Relaxed crystal structures

Bi2As2S3 (R-3m), relaxed in optB86b-vdW:
{"group": "R-3m", "cell": {"a": 3.952, "c": 38.271}, "sites": [["Bi", "6c", 0, 0, 0.2841], ["As", "6c", 0, 0, 0.1501], ["S", "3a", 0, 0, 0], ["S", "6c", 0, 0, 0.422]]}

Bi2Sb2Se3 (R-3m), relaxed in optB86b-vdW:
{"group": "R-3m", "cell": {"a": 4.229, "c": 40.078}, "sites": [["Bi", "6c", 0, 0, 0.2863], ["Sb", "6c", 0, 0, 0.147], ["Se", "3a", 0, 0, 0], ["Se", "6c", 0, 0, 0.4191]]}

Bi2As2Se3 (R-3m), relaxed in optB86b-vdW:
{"group": "R-3m", "cell": {"a": 4.047, "c": 39.217}, "sites": [["Bi", "6c", 0, 0, 0.2828], ["As", "6c", 0, 0, 0.1509], ["Se", "3a", 0, 0, 0], ["Se", "6c", 0, 0, 0.4259]]}

Bi2P2S3 (R-3m), relaxed in optB86b-vdW:
{"group": "R-3m", "cell": {"a": 3.841, "c": 37.886}, "sites": [["Bi", "6c", 0, 0, 0.2821], ["P", "6c", 0, 0, 0.1524], ["S", "3a", 0, 0, 0], ["S", "6c", 0, 0, 0.426]]}
